Relaxed point defects in Ti3N2O3 (Amm2)

Each is one defect in a periodic cell, named by the atoms that it adds and removes. Nearby atoms may have rearranged, and its site needn't be the most stable one. Unless it was free, the lattice is the bulk crystal's, which may come from another functional.

Al in place of one Ti atom (AlN20O30Ti29, charge -1), loosely relaxed in r2SCAN:
80
Lattice="0 0 -9.6605 9.8613 0 0 0 -9.5382 -4.8303" pbc="T T T"
O 3.181 -7.675 -12.761
O 6.67 -7.63 -12.733
Ti 0.007 -5.735 -12.556
N 4.926 -5.738 -12.193
N 9.858 -7.636 -11.941
N 8.053 -9.537 -11.553
N 1.812 -5.737 -11.564
N 8.05 -5.721 -11.56
Ti 4.917 -7.663 -11.505
Ti 4.922 -3.822 -11.501
Ti 1.785 -7.673 -11.031
Ti 8.086 -7.634 -11.025
Ti 1.779 -3.829 -11.035
Ti 8.086 -3.811 -11.026
O 3.624 -7.635 -10.137
O 6.232 -7.636 -10.142
O 3.622 -3.82 -10.145
O 6.235 -3.817 -10.144
O 1.303 -7.647 -9.228
O 8.564 -7.633 -9.235
O 1.296 -3.82 -9.242
O 8.565 -3.816 -9.237
O 1.366 -0.003 -9.209
O 8.592 -0.005 -9.241
Ti 3.089 -7.622 -8.25
Ti 6.759 -7.649 -8.259
Ti 3.09 -3.755 -8.259
Ti 6.762 -3.822 -8.26
Al 3.076 -0.001 -8.311
Ti 6.737 -0.008 -8.251
O 3.194 -5.714 -7.903
O 6.662 -5.724 -7.905
O 3.18 -1.865 -7.927
O 6.671 -1.91 -7.903
Ti 0.007 -7.641 -7.724
Ti 0.008 -3.817 -7.723
Ti 0.02 -0.006 -7.729
N 4.927 -3.798 -7.363
N 4.93 0 -7.386
N 4.931 -7.626 -7.341
N 0 -5.727 -7.119
N 9.858 -1.909 -7.112
N 1.807 -7.624 -6.718
N 8.053 -7.63 -6.727
Ti 4.924 -5.712 -6.67
N 1.811 -3.801 -6.733
N 8.05 -3.814 -6.73
Ti 4.919 -1.871 -6.677
N 1.811 -0.001 -6.72
Ti 1.786 -9.534 -6.17
Ti 8.101 -9.534 -6.182
Ti 1.781 -5.7 -6.204
Ti 8.086 -5.716 -6.197
Ti 1.784 -1.857 -6.203
Ti 8.087 -1.894 -6.196
O 6.256 -9.533 -5.304
O 3.623 -5.713 -5.315
O 6.236 -5.712 -5.313
O 3.623 -1.899 -5.31
O 6.233 -1.891 -5.311
O 1.297 -5.724 -4.412
O 8.564 -5.731 -4.407
O 1.302 -1.899 -4.398
O 8.563 -1.914 -4.405
Ti 3.089 -5.79 -3.429
Ti 6.762 -5.733 -3.429
Ti 3.088 -1.926 -3.424
Ti 6.757 -1.906 -3.428
O 3.194 -3.825 -3.074
O 6.661 -3.816 -3.076
O 6.662 -0.001 -3.073
O 3.194 -0.002 -3.036
Ti 0.005 -1.911 -2.895
N 4.929 -1.91 -2.512
N 0 -3.82 -2.288
N 0.014 -0.004 -2.272
N 1.807 -1.913 -1.89
N 8.052 -1.907 -1.897
Ti 4.902 0 -1.789
O 3.651 -0.002 -0.425

Al in place of one Ti atom (AlN20O30Ti29, charge +1), loosely relaxed in r2SCAN:
80
Lattice="0 0 -9.6605 9.8613 0 0 0 -9.5382 -4.8303" pbc="T T T"
O 8.592 -9.496 -14.056
O 3.188 -7.624 -12.7
O 6.665 -7.622 -12.724
N 4.948 -5.716 -12.193
N 9.857 -7.623 -11.973
N 1.8 -5.693 -11.568
N 8.065 -5.682 -11.564
N 1.827 -9.521 -11.5
Ti 4.929 -7.624 -11.508
Ti 4.96 -3.81 -11.488
Ti 8.065 -7.614 -11.095
Ti 8.113 -3.766 -11.055
Ti 1.752 -7.571 -11.048
Ti 1.797 -3.786 -11.002
O 6.201 -7.594 -10.158
O 3.594 -7.667 -10.113
O 3.639 -3.875 -10.108
O 6.265 -3.762 -10.149
O 8.497 -7.627 -9.299
O 1.267 -7.44 -9.276
O 1.306 -3.773 -9.219
O 8.567 -3.81 -9.245
O 1.338 -0.142 -9.139
Ti 2.986 -7.776 -8.337
Ti 6.681 -7.618 -8.288
Ti 3.122 -3.851 -8.259
Ti 6.768 -3.832 -8.279
Ti 6.772 -0.016 -8.27
Ti 3.091 -0.007 -8.188
O 6.659 -9.516 -7.915
O 6.631 -5.709 -7.917
O 3.2 -1.936 -7.878
O 6.643 -1.914 -7.91
Ti 9.711 -7.494 -7.836
O 3.027 -5.83 -7.786
Ti 9.831 -3.779 -7.739
Ti 0.028 -0.009 -7.727
N 4.896 -7.62 -7.361
N 4.894 -3.856 -7.377
N 4.937 -0.006 -7.34
N 0.023 -5.708 -7.111
N 0.016 -1.909 -7.092
N 0.207 -9.31 -7.046
N 1.367 -8.337 -6.891
N 8.011 -7.573 -6.773
Ti 4.953 -9.532 -6.663
Ti 4.887 -5.776 -6.655
N 1.802 -3.803 -6.66
N 8.051 -3.803 -6.743
Ti 4.944 -1.928 -6.671
N 8.045 0 -6.737
Ti 8.154 -9.45 -6.184
Ti 8.04 -5.688 -6.178
Ti 1.755 -5.564 -6.197
Ti 1.789 -1.864 -6.167
Ti 8.092 -1.881 -6.179
O 6.292 -9.48 -5.326
O 3.579 -5.843 -5.304
O 6.213 -5.697 -5.31
O 3.645 -1.984 -5.317
O 6.256 -1.921 -5.299
O 1.294 -5.685 -4.395
O 8.554 -5.718 -4.415
O 1.337 -1.862 -4.386
O 8.602 -1.863 -4.405
Ti 3.085 -5.716 -3.428
Ti 6.76 -5.705 -3.424
Ti 3.176 -1.917 -3.436
Ti 6.819 -1.873 -3.432
O 3.422 -0.047 -3.22
O 3.232 -3.822 -3.059
O 6.717 -3.783 -3.05
Ti 0.003 -5.697 -2.908
Ti 0.095 -1.881 -2.885
N 4.983 -1.927 -2.49
N 0.023 -3.769 -2.315
N 1.866 -1.901 -1.888
N 8.166 -1.801 -1.91
Al 1.943 -0.259 -1.097
O 3.615 0.001 -0.489

Al in place of one Ti atom (AlN20O30Ti29, charge +3), loosely relaxed in r2SCAN:
80
Lattice="0 0 -9.6605 9.8613 0 0 0 -9.5382 -4.8303" pbc="T T T"
O 8.606 -9.49 -14.106
Ti 3.109 -9.514 -12.981
O 6.676 -7.611 -12.758
O 3.207 -7.609 -12.671
N 4.966 -9.536 -12.166
N 4.954 -5.681 -12.207
N 0.011 -7.626 -11.956
N 8.06 -9.536 -11.585
Ti 5.001 -7.589 -11.59
N 8.044 -5.683 -11.579
N 1.825 -9.5 -11.489
N 1.805 -5.71 -11.545
Ti 4.948 -3.783 -11.51
Ti 8.063 -7.594 -11.135
Ti 1.736 -7.583 -11.01
Ti 1.782 -3.815 -10.973
Ti 8.078 -3.783 -11.027
O 3.682 -7.611 -10.16
O 6.226 -7.626 -10.183
O 3.634 -3.836 -10.115
O 6.247 -3.747 -10.149
O 8.507 -7.509 -9.335
O 1.385 -7.548 -9.156
O 1.313 -3.799 -9.196
O 8.567 -3.831 -9.238
O 1.385 -0.137 -9.153
Ti 3.237 -7.647 -8.444
Ti 6.734 -7.6 -8.323
Ti 3.149 -3.802 -8.267
Ti 6.781 -3.836 -8.28
Ti 6.78 -0.034 -8.221
O 6.635 -9.508 -7.9
Ti 9.702 -7.441 -7.901
O 6.661 -5.715 -7.917
O 3.214 -1.917 -7.865
O 6.661 -1.925 -7.892
O 3.166 -9.465 -7.789
O 3.053 -5.813 -7.784
Ti 0.049 -0.01 -7.756
Ti 9.848 -3.772 -7.73
N 0.12 -9.398 -7.429
N 4.939 -7.603 -7.407
N 4.907 -3.852 -7.353
N 0.076 -5.714 -7.08
N 0.019 -1.899 -7.108
N 0.972 -8.739 -6.801
N 8.066 -7.614 -6.781
Ti 4.91 -9.52 -6.711
N 1.827 -3.759 -6.653
N 8.073 -3.816 -6.743
Ti 4.941 -1.915 -6.654
Ti 4.915 -5.741 -6.64
Ti 8.077 -5.695 -6.173
Ti 1.804 -5.493 -6.178
Ti 8.088 -1.895 -6.206
Ti 1.785 -1.84 -6.157
Ti 7.91 -9.481 -6.131
O 3.688 -9.518 -5.252
O 6.241 -9.514 -5.307
O 3.603 -5.836 -5.299
O 6.245 -5.707 -5.323
O 3.637 -1.862 -5.284
O 6.252 -1.901 -5.304
O 1.313 -5.691 -4.385
O 8.57 -5.705 -4.416
O 1.309 -1.88 -4.389
O 8.568 -1.913 -4.412
Ti 6.813 -1.866 -3.456
Ti 3.078 -5.709 -3.413
Ti 6.77 -5.669 -3.441
Ti 3.111 -1.912 -3.423
O 3.213 -3.799 -3.066
O 6.682 -3.756 -3.05
Ti 0.01 -5.712 -2.912
Ti 0.027 -2.018 -2.919
N 4.917 -1.868 -2.532
N 9.858 -3.826 -2.296
N 1.78 -1.947 -1.882
N 8.148 -1.81 -1.901
Al 2.105 -0.381 -1.066

Al in place of one Ti atom (AlN20O30Ti29, atomic moments summing to 0.7 μB), relaxed in r2SCAN:
80
Lattice="0 0 -9.6605 9.8613 0 0 0 -9.5382 -4.8303" pbc="T T T"
O 1.4 -9.53 -13.945
O 3.198 -7.665 -12.757
O 6.668 -7.628 -12.733
N 4.924 -5.734 -12.198
N 9.859 -7.639 -11.934
N 1.806 -5.736 -11.566
N 8.051 -5.723 -11.561
Ti 4.925 -7.65 -11.507
Ti 4.923 -3.825 -11.508
Ti 1.788 -7.6 -11.033
Ti 8.075 -7.622 -11.015
Ti 1.771 -3.808 -11.029
Ti 8.083 -3.81 -11.032
O 3.62 -7.665 -10.143
O 6.234 -7.632 -10.141
O 3.621 -3.826 -10.15
O 6.233 -3.816 -10.148
O 1.301 -7.676 -9.237
O 8.565 -7.635 -9.231
O 1.291 -3.815 -9.243
O 8.56 -3.812 -9.242
O 8.601 -0.003 -9.236
Ti 3.091 -7.628 -8.251
Ti 6.763 -7.646 -8.259
Ti 3.1 -3.764 -8.279
Ti 6.761 -3.822 -8.271
Al 3.171 -0.002 -8.322
Ti 6.72 -0.008 -8.262
O 3.184 -5.72 -7.903
O 6.662 -5.723 -7.904
O 3.194 -1.875 -7.928
O 6.669 -1.912 -7.902
Ti 0.007 -7.642 -7.719
Ti 9.852 -3.814 -7.732
Ti 9.8 -0.001 -7.719
N 4.927 -7.629 -7.354
N 4.923 -3.806 -7.368
N 4.939 -0.002 -7.386
N 0.002 -5.722 -7.125
N 9.857 -1.899 -7.107
N 1.808 -7.632 -6.706
N 8.056 -7.634 -6.728
Ti 4.923 -5.714 -6.677
N 1.803 -3.803 -6.734
N 8.051 -3.816 -6.73
Ti 4.924 -1.885 -6.679
N 1.852 -0.001 -6.745
N 8.035 0 -6.721
Ti 8.096 -9.534 -6.186
Ti 1.773 -5.724 -6.2
Ti 8.083 -5.72 -6.201
Ti 1.786 -1.935 -6.204
Ti 8.075 -1.909 -6.186
O 6.255 -9.535 -5.306
O 3.622 -5.705 -5.319
O 6.234 -5.714 -5.317
O 3.616 -1.863 -5.313
O 6.231 -1.9 -5.312
O 1.293 -5.735 -4.412
O 8.561 -5.732 -4.411
O 1.299 -1.875 -4.407
O 8.564 -1.908 -4.402
Ti 3.097 -5.783 -3.449
Ti 6.761 -5.733 -3.44
Ti 3.09 -1.92 -3.423
Ti 6.761 -1.909 -3.429
O 3.185 -3.819 -3.076
O 6.661 -3.817 -3.074
O 6.663 -0.001 -3.068
O 3.183 0.001 -3.009
Ti 9.851 -5.73 -2.902
Ti 0.004 -1.901 -2.891
N 4.926 -1.91 -2.525
N 0.001 -3.818 -2.294
N 0.019 -0.002 -2.246
N 1.807 -1.909 -1.877
N 8.054 -1.906 -1.899
Ti 4.909 -0.001 -1.807
Ti 1.792 0.001 -1.299
O 3.657 -0.004 -0.432

Al in place of one Ti atom (AlN20O30Ti29, charge +2, atomic moments summing to 0.7 μB), loosely relaxed in r2SCAN:
80
Lattice="0 0 -9.6605 9.8613 0 0 0 -9.5382 -4.8303" pbc="T T T"
O 8.535 -9.478 -14.174
Ti 6.676 -9.523 -13.155
Ti 9.721 -9.318 -12.75
O 6.63 -7.626 -12.766
O 3.057 -7.791 -12.668
N 4.891 -5.786 -12.194
N 9.837 -7.575 -11.997
N 8.026 -9.504 -11.645
N 8.02 -5.717 -11.588
Ti 4.883 -7.692 -11.501
N 1.804 -5.77 -11.523
Ti 4.935 -3.85 -11.502
Ti 1.736 -7.607 -11.062
Ti 8.019 -7.603 -11.031
Ti 1.787 -3.828 -11.021
Ti 8.075 -3.828 -11.04
O 3.577 -7.759 -10.151
O 6.209 -7.626 -10.158
O 3.645 -3.821 -10.122
O 6.245 -3.813 -10.128
O 8.545 -7.644 -9.268
O 8.576 -3.849 -9.257
O 1.291 -7.634 -9.248
O 1.326 -3.801 -9.241
O 1.431 -0.011 -9.134
Al 3.19 -0.045 -8.434
Ti 3.079 -7.631 -8.278
Ti 6.752 -7.61 -8.272
Ti 3.123 -3.768 -8.29
Ti 6.825 -3.774 -8.292
O 6.668 -9.523 -7.922
O 3.191 -5.711 -7.897
O 6.698 -5.668 -7.877
O 6.665 -1.893 -7.905
Ti 0.006 -7.676 -7.77
Ti 0.044 -4.007 -7.761
O 3.166 -1.843 -7.828
N 4.934 -7.599 -7.385
N 4.929 -3.78 -7.378
N 4.913 -0.009 -7.44
N 9.857 -5.763 -7.201
N 8.239 -3.675 -6.753
N 0.43 -1.277 -6.808
Ti 4.916 -9.511 -6.685
N 1.791 -7.64 -6.728
N 8.05 -7.597 -6.748
Ti 4.924 -5.691 -6.702
N 1.755 -3.864 -6.734
Ti 4.954 -1.882 -6.716
N 1.317 -0.309 -6.478
Ti 8.059 -9.522 -6.296
Ti 1.82 -5.779 -6.173
Ti 8.062 -5.701 -6.218
Ti 8.044 -1.796 -6.128
Ti 2.011 -2.137 -6.01
O 6.232 -9.532 -5.354
O 3.66 -9.529 -5.321
O 3.625 -5.76 -5.303
O 6.243 -5.639 -5.342
O 6.31 -1.869 -5.332
O 3.746 -1.889 -5.228
O 1.298 -5.739 -4.406
O 8.552 -5.727 -4.436
O 8.614 -1.841 -4.393
O 1.369 -2.152 -4.303
Ti 6.741 -5.744 -3.461
Ti 3.1 -5.811 -3.411
Ti 6.767 -1.921 -3.404
Ti 3.131 -1.931 -3.318
O 6.628 -3.83 -3.079
O 3.205 -3.871 -3.026
O 3.179 -0.005 -3.036
Ti 9.837 -5.699 -2.933
Ti 0.023 -1.938 -2.868
N 4.949 -1.922 -2.489
N 0.009 -3.834 -2.254
N 0.01 -0.019 -2.284
N 8.042 -1.92 -1.914
N 1.825 -1.913 -1.832
Ti 1.781 -0.001 -1.315
